Relaxed structures from a DFT study of these cases, among others:
- tricarbonyl(trimethylenemethane)ruthenium adsorbed on a full inhibitor layer of benzaldehyde (bound by benzaldehyde → C7H5O* + ½ H2; 2.5 per nm²) on bare Ru(0001)
- the reaction [C7H5O]* + Ru(tmm)(CO)3 → [C7H5O]Ru(tmm)(CO)2* + CO (Ru(tmm)(CO)3 = tricarbonyl(trimethylenemethane)ruthenium) at a full inhibitor layer of benzaldehyde (bound by benzaldehyde → C7H5O* + ½ H2; 2.5 per nm²) on bare Ru(0001)
- the reaction Ru(tmm)(CO)3 → C7H5O3Ru* + H* (by C-H scission; Ru(tmm)(CO)3 = tricarbonyl(trimethylenemethane)ruthenium) at a full inhibitor layer of benzaldehyde (bound by benzaldehyde → C7H5O* + ½ H2; 2.5 per nm²) on bare Ru(0001)
- the reaction Ru(tmm)(CO)3 → Ru(tmm)(CO)2* + CO* (Ru(tmm)(CO)3 = tricarbonyl(trimethylenemethane)ruthenium) at a full inhibitor layer of benzaldehyde (bound by benzaldehyde → C7H5O* + ½ H2; 2.5 per nm²) on bare Ru(0001)
- tricarbonyl(trimethylenemethane)ruthenium adsorbed on a full inhibitor layer of benzaldehyde (bound by benzaldehyde → C7H5O* + ½ H2; 2.5 per nm²), less one molecule per cell, on bare Ru(0001)
- the reaction Ru(tmm)(CO)3 → Ru(tmm)(CO)2* + CO* (Ru(tmm)(CO)3 = tricarbonyl(trimethylenemethane)ruthenium) at a full inhibitor layer of benzaldehyde (bound by benzaldehyde → C7H5O* + ½ H2; 2.5 per nm²), less one molecule per cell, on bare Ru(0001)
- the reaction Ru(tmm)(CO)3 → Ru(tmm)(CO)3* (between the inhibitors; Ru(tmm)(CO)3 = tricarbonyl(trimethylenemethane)ruthenium) at a full inhibitor layer of benzaldehyde (bound by benzaldehyde → C7H5O* + ½ H2; 2.5 per nm²), less one molecule per cell, on bare Ru(0001)
- the reaction Ru(tmm)(CO)3 → C7H5O3Ru* + H* (by C-H scission; Ru(tmm)(CO)3 = tricarbonyl(trimethylenemethane)ruthenium) at a full inhibitor layer of benzaldehyde (bound by benzaldehyde → C7H5O* + ½ H2; 2.5 per nm²), less one molecule per cell, on bare Ru(0001)

They can include metastable forms and reference structures, such as a clean host or a free molecule. Learned potentials proposed many of the starting structures, and made any amorphous part.

A slab (C35H26O7Ru101), relaxed in r2SCAN+rVV10 with the first 50 atoms held:
169
Lattice="13.485 0 0 -6.7425 11.6784 0 0 0 27.5" pbc="T T F"
Ru 0 1.557 6
Ru 2.697 1.557 6
Ru 5.394 1.557 6
Ru 8.091 1.557 6
Ru 10.788 1.557 6
Ru -1.349 3.893 6
Ru 1.348 3.893 6
Ru 4.045 3.893 6
Ru 6.742 3.893 6
Ru 9.439 3.893 6
Ru -2.697 6.229 6
Ru 0 6.229 6
Ru 2.697 6.229 6
Ru 5.394 6.229 6
Ru 8.091 6.229 6
Ru -4.046 8.564 6
Ru -1.349 8.564 6
Ru 1.348 8.564 6
Ru 4.045 8.564 6
Ru 6.742 8.564 6
Ru -5.394 10.9 6
Ru -2.697 10.9 6
Ru 0 10.9 6
Ru 2.697 10.9 6
Ru 5.394 10.9 6
Ru 1.348 0.779 8.126
Ru 4.045 0.779 8.126
Ru 6.742 0.779 8.126
Ru 9.439 0.779 8.126
Ru 12.136 0.779 8.126
Ru 0 3.114 8.126
Ru 2.697 3.114 8.126
Ru 5.394 3.114 8.126
Ru 8.091 3.114 8.126
Ru 10.788 3.114 8.126
Ru -1.349 5.45 8.126
Ru 1.348 5.45 8.126
Ru 4.045 5.45 8.126
Ru 6.742 5.45 8.126
Ru 9.439 5.45 8.126
Ru -2.697 7.786 8.126
Ru 0 7.786 8.126
Ru 2.697 7.786 8.126
Ru 5.394 7.786 8.126
Ru 8.091 7.786 8.126
Ru -4.046 10.121 8.126
Ru -1.349 10.121 8.126
Ru 1.348 10.121 8.126
Ru 4.045 10.121 8.126
Ru 6.742 10.121 8.126
Ru 0.006 1.567 10.223
Ru 2.715 1.558 10.243
Ru 8.088 1.554 10.219
Ru 10.782 1.562 10.242
Ru -1.348 3.9 10.235
Ru 4.053 3.893 10.249
Ru 6.751 3.888 10.243
Ru 9.442 3.897 10.242
Ru -2.698 6.238 10.234
Ru 0.006 6.214 10.25
Ru 2.711 6.226 10.249
Ru 5.387 6.23 10.243
Ru 8.084 6.233 10.238
Ru -1.342 8.559 10.243
Ru 1.35 8.558 10.228
Ru 4.045 8.572 10.246
Ru 6.736 8.571 10.245
Ru -5.391 10.891 10.25
Ru 0.007 10.886 10.231
Ru 5.387 10.912 10.242
Ru 5.389 1.555 10.257
Ru 1.353 3.895 10.258
Ru -4.045 8.564 10.263
Ru -2.688 10.884 10.252
Ru 2.69 10.896 10.26
Ru 1.349 0.794 12.243
Ru 4.057 0.738 12.298
Ru 6.746 0.76 12.265
Ru 12.165 0.786 12.309
Ru 5.41 3.075 12.312
Ru 8.109 3.081 12.313
Ru 10.777 3.112 12.325
Ru -1.379 5.485 12.344
Ru 4.026 5.482 12.277
Ru 9.42 5.473 12.323
Ru -2.657 7.756 12.293
Ru -0.034 7.771 12.28
Ru 2.711 7.786 12.268
Ru 5.379 7.762 12.284
Ru 8.062 7.826 12.35
Ru 6.763 10.149 12.311
Ru 9.403 0.788 12.36
Ru 0.035 3.104 12.381
Ru 2.721 3.087 12.392
Ru 1.376 5.471 12.37
Ru 6.728 5.457 12.364
Ru -4.005 10.143 12.351
Ru -1.349 10.096 12.35
Ru 1.326 10.065 12.43
Ru 4.022 10.113 12.393
C 7.078 3.685 13.956
C -1.333 4.216 13.965
C 5.436 11.258 13.959
C -2.412 10.291 14.054
O -3.228 11.35 14.087
O 5.978 3.137 14.363
O 11.212 3.433 14.378
C 0.057 4.036 14.399
C 7.474 5.033 14.385
C 8.89 5.38 14.447
O 6.434 10.551 14.377
C 4.049 11.045 14.403
C 8.51 0.316 14.512
C 9.909 0.527 14.472
C 2.023 2.538 14.521
C 0.582 2.711 14.514
C 2.888 3.669 14.525
C 2.329 5.005 14.52
C 0.926 5.203 14.48
C 6.456 6.038 14.49
C 9.237 6.755 14.496
C 6.853 7.424 14.468
C 8.233 7.784 14.513
C 3.534 9.713 14.523
C 2.092 9.531 14.558
C 1.221 10.654 14.557
H -0.66 8.359 14.744
H 7.873 1.137 14.826
H 10.327 1.463 14.821
H 2.42 1.577 14.836
H 9.583 4.64 14.829
H 5.462 5.771 14.828
H -3.241 7.024 14.801
H 6.145 8.196 14.758
H -0.056 1.906 14.857
H 3.913 3.55 14.853
H 2.96 5.815 14.875
H 0.491 6.118 14.865
H 1.709 8.584 14.927
H -4.989 8.772 14.868
H 4.166 8.917 14.897
H 0.214 10.531 14.931
C -2.353 9.538 15.323
C -1.365 8.57 15.548
H 5.902 0.707 15.731
H 4.3 1.526 16.046
H -4.016 10.576 16.202
C -3.261 9.814 16.357
C 5.2 1.091 16.46
O 8.796 2.907 16.678
C -1.297 7.882 16.749
H -0.527 7.135 16.903
C 7.793 2.712 17.196
O 4.697 4.901 17.219
C 5.256 3.958 17.555
C -3.202 9.116 17.553
H 0.423 11.389 17.615
C 5.159 0.52 17.767
C -2.222 8.148 17.755
Ru 6.131 2.34 18.063
C 6.427 0.123 18.294
H 3.375 1.622 18.319
H -3.921 9.331 18.334
C 4.302 1.199 18.688
H -2.177 7.606 18.692
H -0.258 11.466 19.322
H 4.309 0.899 19.729
C 6.685 2.878 19.814
O 6.994 3.171 20.877

A slab (C35H26O7Ru101), relaxed in r2SCAN+rVV10 with the first 50 atoms held:
169
Lattice="13.485 0 0 -6.7425 11.6784 0 0 0 27.5" pbc="T T F"
Ru 0 1.557 6
Ru 2.697 1.557 6
Ru 5.394 1.557 6
Ru 8.091 1.557 6
Ru 10.788 1.557 6
Ru -1.349 3.893 6
Ru 1.348 3.893 6
Ru 4.045 3.893 6
Ru 6.742 3.893 6
Ru 9.439 3.893 6
Ru -2.697 6.229 6
Ru 0 6.229 6
Ru 2.697 6.229 6
Ru 5.394 6.229 6
Ru 8.091 6.229 6
Ru -4.046 8.564 6
Ru -1.349 8.564 6
Ru 1.348 8.564 6
Ru 4.045 8.564 6
Ru 6.742 8.564 6
Ru -5.394 10.9 6
Ru -2.697 10.9 6
Ru 0 10.9 6
Ru 2.697 10.9 6
Ru 5.394 10.9 6
Ru 1.348 0.779 8.126
Ru 4.045 0.779 8.126
Ru 6.742 0.779 8.126
Ru 9.439 0.779 8.126
Ru 12.136 0.779 8.126
Ru 0 3.114 8.126
Ru 2.697 3.114 8.126
Ru 5.394 3.114 8.126
Ru 8.091 3.114 8.126
Ru 10.788 3.114 8.126
Ru -1.349 5.45 8.126
Ru 1.348 5.45 8.126
Ru 4.045 5.45 8.126
Ru 6.742 5.45 8.126
Ru 9.439 5.45 8.126
Ru -2.697 7.786 8.126
Ru 0 7.786 8.126
Ru 2.697 7.786 8.126
Ru 5.394 7.786 8.126
Ru 8.091 7.786 8.126
Ru -4.046 10.121 8.126
Ru -1.349 10.121 8.126
Ru 1.348 10.121 8.126
Ru 4.045 10.121 8.126
Ru 6.742 10.121 8.126
Ru 0.006 1.565 10.223
Ru 2.714 1.557 10.244
Ru 8.087 1.554 10.219
Ru 10.782 1.562 10.241
Ru -1.348 3.9 10.236
Ru 4.052 3.893 10.249
Ru 6.751 3.889 10.242
Ru 9.442 3.897 10.243
Ru -2.698 6.238 10.234
Ru 2.711 6.226 10.248
Ru 5.387 6.23 10.241
Ru 8.083 6.233 10.237
Ru -1.342 8.559 10.244
Ru 1.351 8.558 10.228
Ru 4.045 8.571 10.247
Ru 6.735 8.571 10.245
Ru -5.391 10.892 10.249
Ru 0.008 10.886 10.23
Ru 5.386 10.912 10.241
Ru 5.389 1.554 10.257
Ru 1.352 3.895 10.256
Ru 0.005 6.213 10.25
Ru -4.045 8.565 10.264
Ru -2.688 10.884 10.253
Ru 2.69 10.896 10.26
Ru 1.349 0.795 12.245
Ru 4.059 0.738 12.3
Ru 6.747 0.76 12.267
Ru 12.165 0.785 12.31
Ru 5.408 3.079 12.309
Ru 8.109 3.082 12.314
Ru 10.777 3.113 12.326
Ru -1.378 5.485 12.345
Ru 4.026 5.483 12.277
Ru 9.419 5.473 12.322
Ru -2.657 7.756 12.294
Ru -0.033 7.769 12.281
Ru 2.71 7.785 12.269
Ru 5.379 7.761 12.285
Ru 8.061 7.828 12.347
Ru -1.348 10.094 12.347
Ru 6.763 10.149 12.309
Ru 9.402 0.788 12.358
Ru 0.034 3.103 12.382
Ru 2.72 3.084 12.387
Ru 1.375 5.468 12.367
Ru 6.729 5.457 12.365
Ru -4.003 10.141 12.353
Ru 1.325 10.066 12.431
Ru 4.019 10.112 12.392
C 7.085 3.706 13.953
C -1.331 4.217 13.967
C -2.422 10.276 14.048
C 5.435 11.253 13.957
O -3.22 11.349 14.09
O 5.968 3.177 14.354
O 11.209 3.437 14.381
C 0.058 4.027 14.4
C 7.48 5.049 14.387
C 8.894 5.399 14.444
O 6.434 10.547 14.375
C 4.048 11.044 14.403
C 8.515 0.328 14.509
C 9.914 0.529 14.469
C 2.012 2.513 14.524
C 0.573 2.698 14.516
C 2.883 3.636 14.523
C 2.338 4.977 14.515
C 0.936 5.188 14.478
C 6.457 6.049 14.493
C 9.234 6.777 14.487
C 6.846 7.435 14.467
C 8.225 7.799 14.507
C 3.524 9.716 14.523
C 2.081 9.543 14.56
C 1.217 10.671 14.557
H 7.88 1.147 14.828
H 10.34 1.465 14.811
H 2.41 1.555 14.845
H 3.906 3.506 14.849
H 9.593 4.663 14.827
H 5.465 5.774 14.833
H -3.244 7.05 14.789
H 6.136 8.205 14.755
H -0.661 8.36 14.754
H -0.073 1.897 14.855
H 2.978 5.782 14.866
H 0.512 6.107 14.865
H 1.694 8.598 14.93
H -5.003 8.79 14.856
H 4.152 8.915 14.893
H 0.21 10.564 14.936
C -2.377 9.514 15.312
C -1.379 8.559 15.548
H 5.597 1.537 15.6
H -4.063 10.532 16.178
C -3.299 9.78 16.339
H 4.934 0.051 16.469
C 5.569 0.925 16.491
H 7.462 2.807 16.641
C -1.312 7.877 16.753
H -0.532 7.142 16.917
O 4.44 4.774 17.163
C 6.693 0.913 17.376
C 7.384 2.159 17.507
C -3.237 9.091 17.54
C 4.742 3.764 17.615
C -2.247 8.134 17.753
H 8.176 2.243 18.242
H -3.965 9.301 18.315
Ru 5.317 2.109 18.376
C 6.483 0.199 18.597
H -0.874 10.984 18.573
H -2.2 7.598 18.692
C 3.592 1.387 18.776
O 2.57 0.905 18.965
H 7.245 0.238 19.365
C 5.732 2.813 20.107
O 6.014 3.207 21.144

A slab (C35H26O7Ru101), relaxed in r2SCAN+rVV10 with the first 50 atoms held:
169
Lattice="13.485 0 0 -6.7425 11.6784 0 0 0 27.5" pbc="T T F"
Ru 0 1.557 6
Ru 2.697 1.557 6
Ru 5.394 1.557 6
Ru 8.091 1.557 6
Ru 10.788 1.557 6
Ru -1.349 3.893 6
Ru 1.348 3.893 6
Ru 4.045 3.893 6
Ru 6.742 3.893 6
Ru 9.439 3.893 6
Ru -2.697 6.229 6
Ru 0 6.229 6
Ru 2.697 6.229 6
Ru 5.394 6.229 6
Ru 8.091 6.229 6
Ru -4.046 8.564 6
Ru -1.349 8.564 6
Ru 1.348 8.564 6
Ru 4.045 8.564 6
Ru 6.742 8.564 6
Ru -5.394 10.9 6
Ru -2.697 10.9 6
Ru 0 10.9 6
Ru 2.697 10.9 6
Ru 5.394 10.9 6
Ru 1.348 0.779 8.126
Ru 4.045 0.779 8.126
Ru 6.742 0.779 8.126
Ru 9.439 0.779 8.126
Ru 12.136 0.779 8.126
Ru 0 3.114 8.126
Ru 2.697 3.114 8.126
Ru 5.394 3.114 8.126
Ru 8.091 3.114 8.126
Ru 10.788 3.114 8.126
Ru -1.349 5.45 8.126
Ru 1.348 5.45 8.126
Ru 4.045 5.45 8.126
Ru 6.742 5.45 8.126
Ru 9.439 5.45 8.126
Ru -2.697 7.786 8.126
Ru 0 7.786 8.126
Ru 2.697 7.786 8.126
Ru 5.394 7.786 8.126
Ru 8.091 7.786 8.126
Ru -4.046 10.121 8.126
Ru -1.349 10.121 8.126
Ru 1.348 10.121 8.126
Ru 4.045 10.121 8.126
Ru 6.742 10.121 8.126
Ru 0 1.553 10.226
Ru 2.692 1.553 10.249
Ru 10.781 1.567 10.241
Ru -1.336 3.889 10.21
Ru 1.346 3.897 10.215
Ru 4.047 3.9 10.25
Ru 6.751 3.888 10.221
Ru -2.675 6.22 10.249
Ru 0.011 6.219 10.239
Ru 5.388 6.234 10.242
Ru 4.051 8.547 10.226
Ru -4.05 8.56 10.25
Ru -1.35 8.571 10.248
Ru 1.338 8.567 10.227
Ru -5.395 10.895 10.24
Ru -2.672 10.892 10.245
Ru 0.001 10.913 10.246
Ru 2.684 10.911 10.232
Ru 5.396 10.901 10.232
Ru 5.419 1.563 10.265
Ru 8.087 1.567 10.257
Ru 9.437 3.873 10.272
Ru 2.701 6.233 10.256
Ru 8.092 6.223 10.258
Ru 6.751 8.559 10.26
Ru 1.353 0.772 12.276
Ru 4.048 0.782 12.267
Ru 9.429 0.794 12.316
Ru 12.125 0.77 12.343
Ru -0.041 3.053 12.317
Ru 2.701 3.111 12.306
Ru 5.402 3.145 12.299
Ru 10.789 3.072 12.342
Ru 1.354 5.457 12.321
Ru 4.044 5.459 12.276
Ru 6.725 5.514 12.349
Ru 9.483 5.457 12.299
Ru -2.661 7.777 12.274
Ru -0.006 7.784 12.281
Ru 5.412 7.773 12.278
Ru -4.035 10.135 12.268
Ru 1.33 10.118 12.303
Ru 4.064 10.118 12.286
Ru 6.792 10.15 12.294
Ru -1.38 5.459 12.373
Ru 2.703 7.778 12.367
Ru 8.115 7.774 12.354
Ru -1.377 10.054 12.424
Ru 6.69 0.77 12.497
Ru 8.116 3.086 12.58
C 9.568 2.874 13.95
C 6.91 4.083 13.963
C 5.441 11.166 13.964
C 5.633 0.869 14.202
H 9.388 5.427 14.21
C 8.44 6.066 14.2
C -2.352 9.74 14.195
C 4.402 8.936 14.308
O -3.583 10.082 14.274
O 6.588 10.678 14.335
C 2.909 10.887 14.269
O 4.422 0.778 14.389
C 1.26 2.361 14.385
O 5.768 3.502 14.383
C -0.003 4.483 14.372
C 2.469 4.506 14.425
C -1.326 5.192 14.364
C 1.228 5.235 14.446
C 1.761 10.025 14.417
C 4.244 10.366 14.354
H 9.523 0.274 14.492
C -0.002 3.05 14.457
C 2.502 3.081 14.46
C 7.206 5.393 14.541
C 3.28 8.045 14.487
C 1.979 8.603 14.481
H 5.409 8.562 14.494
H 1.27 1.301 14.661
H 3.382 5.016 14.725
C 8.666 7.378 14.717
H -3.808 7.762 14.699
H 3.385 2.59 14.841
H -0.819 7.613 14.814
H -0.875 2.546 14.858
H 1.204 6.204 14.926
H 3.455 7.081 14.949
H 1.159 8.022 14.864
H 0.864 10.41 14.883
O 9.775 2.851 15.125
Ru 6.994 1.905 15.23
O -2.027 5.424 15.32
C 6.294 6.05 15.402
C -1.767 9.386 15.507
C 7.73 7.989 15.551
H 5.405 5.504 15.692
C -0.989 8.246 15.681
C 6.572 7.3 15.926
H 7.942 8.976 15.94
C 7.906 0.67 16.205
H 4.523 1.573 16.49
H -2.735 11.026 16.494
H 5.879 7.755 16.624
C -2.1 10.161 16.627
H 7.703 4.171 16.707
C 5.544 1.732 16.827
C -0.527 7.886 16.938
C 7.306 3.188 16.957
O 1.658 11.667 16.999
H 0.035 6.968 17.065
C 5.879 3.081 17.307
H 5.86 0.936 17.502
H 7.974 2.663 17.64
C 5.029 4.033 17.715
H 3.97 3.826 17.823
C -1.602 9.825 17.874
H 5.383 5.019 17.992
C -0.814 8.688 18.035
H -1.839 10.444 18.732
H -0.443 8.419 19.016

A slab (C35H26O7Ru101), relaxed in r2SCAN+rVV10 with the first 50 atoms held:
169
Lattice="13.485 0 0 -6.7425 11.6784 0 0 0 27.5" pbc="T T F"
Ru 0 1.557 6
Ru 2.697 1.557 6
Ru 5.394 1.557 6
Ru 8.091 1.557 6
Ru 10.788 1.557 6
Ru -1.349 3.893 6
Ru 1.348 3.893 6
Ru 4.045 3.893 6
Ru 6.742 3.893 6
Ru 9.439 3.893 6
Ru -2.697 6.229 6
Ru 0 6.229 6
Ru 2.697 6.229 6
Ru 5.394 6.229 6
Ru 8.091 6.229 6
Ru -4.046 8.564 6
Ru -1.349 8.564 6
Ru 1.348 8.564 6
Ru 4.045 8.564 6
Ru 6.742 8.564 6
Ru -5.394 10.9 6
Ru -2.697 10.9 6
Ru 0 10.9 6
Ru 2.697 10.9 6
Ru 5.394 10.9 6
Ru 1.348 0.779 8.126
Ru 4.045 0.779 8.126
Ru 6.742 0.779 8.126
Ru 9.439 0.779 8.126
Ru 12.136 0.779 8.126
Ru 0 3.114 8.126
Ru 2.697 3.114 8.126
Ru 5.394 3.114 8.126
Ru 8.091 3.114 8.126
Ru 10.788 3.114 8.126
Ru -1.349 5.45 8.126
Ru 1.348 5.45 8.126
Ru 4.045 5.45 8.126
Ru 6.742 5.45 8.126
Ru 9.439 5.45 8.126
Ru -2.697 7.786 8.126
Ru 0 7.786 8.126
Ru 2.697 7.786 8.126
Ru 5.394 7.786 8.126
Ru 8.091 7.786 8.126
Ru -4.046 10.121 8.126
Ru -1.349 10.121 8.126
Ru 1.348 10.121 8.126
Ru 4.045 10.121 8.126
Ru 6.742 10.121 8.126
Ru -0.007 1.561 10.225
Ru 8.088 1.567 10.242
Ru 10.783 1.559 10.242
Ru -1.346 3.893 10.236
Ru 1.344 3.893 10.221
Ru 4.046 3.902 10.245
Ru 6.758 3.887 10.245
Ru -2.679 6.218 10.238
Ru 5.388 6.237 10.24
Ru 4.052 8.548 10.226
Ru -4.05 8.563 10.248
Ru -1.349 8.572 10.246
Ru 1.338 8.565 10.225
Ru -5.393 10.897 10.241
Ru -2.67 10.894 10.25
Ru 0 10.906 10.238
Ru 2.681 10.916 10.233
Ru 5.397 10.907 10.239
Ru 2.695 1.551 10.25
Ru 5.407 1.557 10.258
Ru 9.432 3.884 10.251
Ru 0.005 6.214 10.251
Ru 2.702 6.234 10.253
Ru 8.093 6.234 10.256
Ru 6.752 8.561 10.262
Ru 1.357 0.774 12.276
Ru 4.054 0.781 12.277
Ru 9.395 0.805 12.31
Ru 12.141 0.77 12.346
Ru -0.017 3.07 12.313
Ru 2.717 3.101 12.315
Ru 5.391 3.148 12.283
Ru 9.486 5.442 12.288
Ru 1.367 5.464 12.319
Ru 4.045 5.463 12.277
Ru 6.733 5.515 12.329
Ru -2.657 7.777 12.27
Ru -0.004 7.785 12.283
Ru 5.414 7.777 12.277
Ru -4.03 10.136 12.271
Ru 1.33 10.118 12.299
Ru 4.065 10.119 12.289
Ru 6.799 10.152 12.295
Ru 8.083 3.098 12.417
Ru 10.761 3.075 12.426
Ru -1.363 5.473 12.379
Ru 2.71 7.786 12.364
Ru 8.121 7.772 12.355
Ru -1.373 10.052 12.428
Ru 6.71 0.774 12.47
C 6.989 4.025 13.969
C 5.47 11.169 13.961
C 5.691 0.876 14.185
H 9.441 5.35 14.186
C 8.506 6.017 14.194
C -2.343 9.768 14.205
C 2.942 10.905 14.23
C 10.56 2.799 14.256
O 5.793 3.508 14.344
C 4.411 8.947 14.31
O -3.577 10.094 14.28
O 6.614 10.687 14.341
H 9.569 0.303 14.422
O 4.488 0.788 14.407
C 1.466 2.395 14.399
C 0.126 4.477 14.384
C 2.594 4.574 14.401
C -1.19 5.195 14.376
C 1.332 5.264 14.445
C 1.778 10.064 14.406
C 4.268 10.378 14.352
C 0.179 3.044 14.453
C 2.675 3.151 14.472
C 7.262 5.361 14.511
C 3.277 8.069 14.485
C 1.982 8.643 14.484
H 5.413 8.561 14.499
H 1.509 1.339 14.682
H 3.497 5.117 14.682
C 8.742 7.331 14.696
H -3.726 7.703 14.687
H 3.582 2.696 14.837
H -0.815 7.649 14.838
H -0.644 2.501 14.892
H 1.282 6.236 14.916
H 1.157 8.07 14.87
H 0.895 10.471 14.881
H 3.439 7.108 14.955
Ru 7.088 1.973 15.13
O -1.869 5.463 15.339
C 6.339 6.037 15.342
O 10.484 2.626 15.399
C 7.795 7.962 15.505
C -1.749 9.433 15.518
H 5.439 5.506 15.621
C -0.975 8.292 15.698
C 6.625 7.288 15.864
H 8.007 8.953 15.885
C 8.122 0.817 16.083
H 4.71 1.584 16.548
H 5.926 7.756 16.547
H -2.703 11.089 16.494
H 7.868 4.254 16.632
C -2.07 10.223 16.631
C 5.748 1.757 16.82
O 8.687 0.186 16.872
C 7.501 3.254 16.858
C -0.504 7.944 16.955
H 0.054 7.024 17.088
C 6.092 3.115 17.266
H 6.12 0.966 17.471
H 8.203 2.728 17.505
C 5.243 4.06 17.698
H 4.193 3.837 17.854
H 5.592 5.055 17.947
C -1.562 9.9 17.878
C -0.777 8.761 18.045
H -1.788 10.531 18.729
H -0.397 8.503 19.026

A slab (C28H20O4Ru100), relaxed in r2SCAN+rVV10 with the first 50 atoms held:
152
Lattice="13.485 0 0 -6.7425 11.6784 0 0 0 27.5" pbc="T T F"
Ru 0 1.557 6
Ru 2.697 1.557 6
Ru 5.394 1.557 6
Ru 8.091 1.557 6
Ru 10.788 1.557 6
Ru -1.349 3.893 6
Ru 1.348 3.893 6
Ru 4.045 3.893 6
Ru 6.742 3.893 6
Ru 9.439 3.893 6
Ru -2.697 6.229 6
Ru 0 6.229 6
Ru 2.697 6.229 6
Ru 5.394 6.229 6
Ru 8.091 6.229 6
Ru -4.046 8.564 6
Ru -1.349 8.564 6
Ru 1.348 8.564 6
Ru 4.045 8.564 6
Ru 6.742 8.564 6
Ru -5.394 10.9 6
Ru -2.697 10.9 6
Ru 0 10.9 6
Ru 2.697 10.9 6
Ru 5.394 10.9 6
Ru 1.348 0.779 8.126
Ru 4.045 0.779 8.126
Ru 6.742 0.779 8.126
Ru 9.439 0.779 8.126
Ru 12.136 0.779 8.126
Ru 0 3.114 8.126
Ru 2.697 3.114 8.126
Ru 5.394 3.114 8.126
Ru 8.091 3.114 8.126
Ru 10.788 3.114 8.126
Ru -1.349 5.45 8.126
Ru 1.348 5.45 8.126
Ru 4.045 5.45 8.126
Ru 6.742 5.45 8.126
Ru 9.439 5.45 8.126
Ru -2.697 7.786 8.126
Ru 0 7.786 8.126
Ru 2.697 7.786 8.126
Ru 5.394 7.786 8.126
Ru 8.091 7.786 8.126
Ru -4.046 10.121 8.126
Ru -1.349 10.121 8.126
Ru 1.348 10.121 8.126
Ru 4.045 10.121 8.126
Ru 6.742 10.121 8.126
Ru 0.005 1.562 10.232
Ru 2.697 1.558 10.25
Ru 8.087 1.557 10.236
Ru 10.785 1.561 10.25
Ru -1.341 3.894 10.236
Ru 1.347 3.896 10.225
Ru 6.749 3.9 10.245
Ru 0.006 6.224 10.244
Ru 2.707 6.236 10.247
Ru -1.335 8.574 10.233
Ru 1.339 8.568 10.227
Ru 4.05 8.559 10.225
Ru 0.002 10.899 10.235
Ru 2.685 10.915 10.24
Ru 5.398 10.911 10.235
Ru 5.39 1.566 10.262
Ru 4.051 3.9 10.255
Ru 9.443 3.876 10.255
Ru -2.673 6.227 10.256
Ru 5.394 6.226 10.257
Ru 8.093 6.228 10.263
Ru -4.049 8.568 10.254
Ru 6.751 8.566 10.257
Ru -5.397 10.896 10.255
Ru -2.678 10.893 10.257
Ru 1.362 0.78 12.277
Ru 4.059 0.788 12.277
Ru 6.71 0.768 12.273
Ru 12.133 0.802 12.349
Ru 9.439 0.85 12.35
Ru -0.031 3.077 12.337
Ru 2.709 3.113 12.326
Ru 5.404 3.095 12.335
Ru 10.766 3.086 12.297
Ru 9.489 5.417 12.301
Ru 1.361 5.497 12.317
Ru 4.052 5.478 12.289
Ru -2.653 7.804 12.264
Ru -0.023 7.82 12.29
Ru 2.722 7.811 12.324
Ru 5.394 7.765 12.271
Ru -4.043 10.125 12.293
Ru 4.059 10.13 12.294
Ru 6.776 10.148 12.31
Ru 8.129 3.079 12.387
Ru -1.384 5.485 12.4
Ru 6.736 5.492 12.363
Ru 8.097 7.779 12.354
Ru 1.304 10.135 12.374
Ru -1.405 10.148 12.456
C 7.015 3.826 13.958
C 5.391 11.202 13.958
H 9.385 5.313 14.18
C 8.408 5.929 14.178
C -2.31 10.323 14.223
O -3.58 10.237 14.336
O 6.496 10.635 14.344
C 2.866 11.289 14.332
C 1.193 2.508 14.427
O 5.961 3.167 14.364
C 2.468 4.618 14.408
C -0.01 4.672 14.378
C 1.245 5.376 14.445
C -1.271 5.487 14.384
C 4.084 9.124 14.365
C 4.112 10.561 14.363
C -0.047 3.234 14.47
C 2.465 3.184 14.473
C 7.224 5.172 14.525
C 2.855 8.368 14.453
C 1.623 9.132 14.486
C 1.632 10.556 14.504
H 5.024 8.617 14.577
H 9.624 0.659 14.658
H 1.166 1.455 14.716
H 3.39 5.129 14.69
C 8.55 7.27 14.671
H -3.948 7.722 14.679
H 0.719 8.64 14.836
H 3.325 2.677 14.898
H -0.934 2.751 14.862
H 1.238 6.367 14.882
H 0.779 11.08 14.912
H 2.893 7.432 15.004
H 5.299 1.012 15.193
O -1.846 5.955 15.343
C 6.257 5.791 15.356
C 7.54 7.844 15.444
C -1.582 10.56 15.496
H 5.401 5.195 15.65
C 6.419 7.089 15.812
H 7.662 8.86 15.797
C 5.512 0.182 15.862
H -1.558 8.478 16.049
C -1.278 9.488 16.337
H 5.672 7.525 16.465
C 6.171 0.408 17.064
H 6.445 1.42 17.339
C -0.606 9.723 17.53
C -0.251 11.017 17.895
H -0.362 8.889 18.178
H 0.274 11.193 18.826
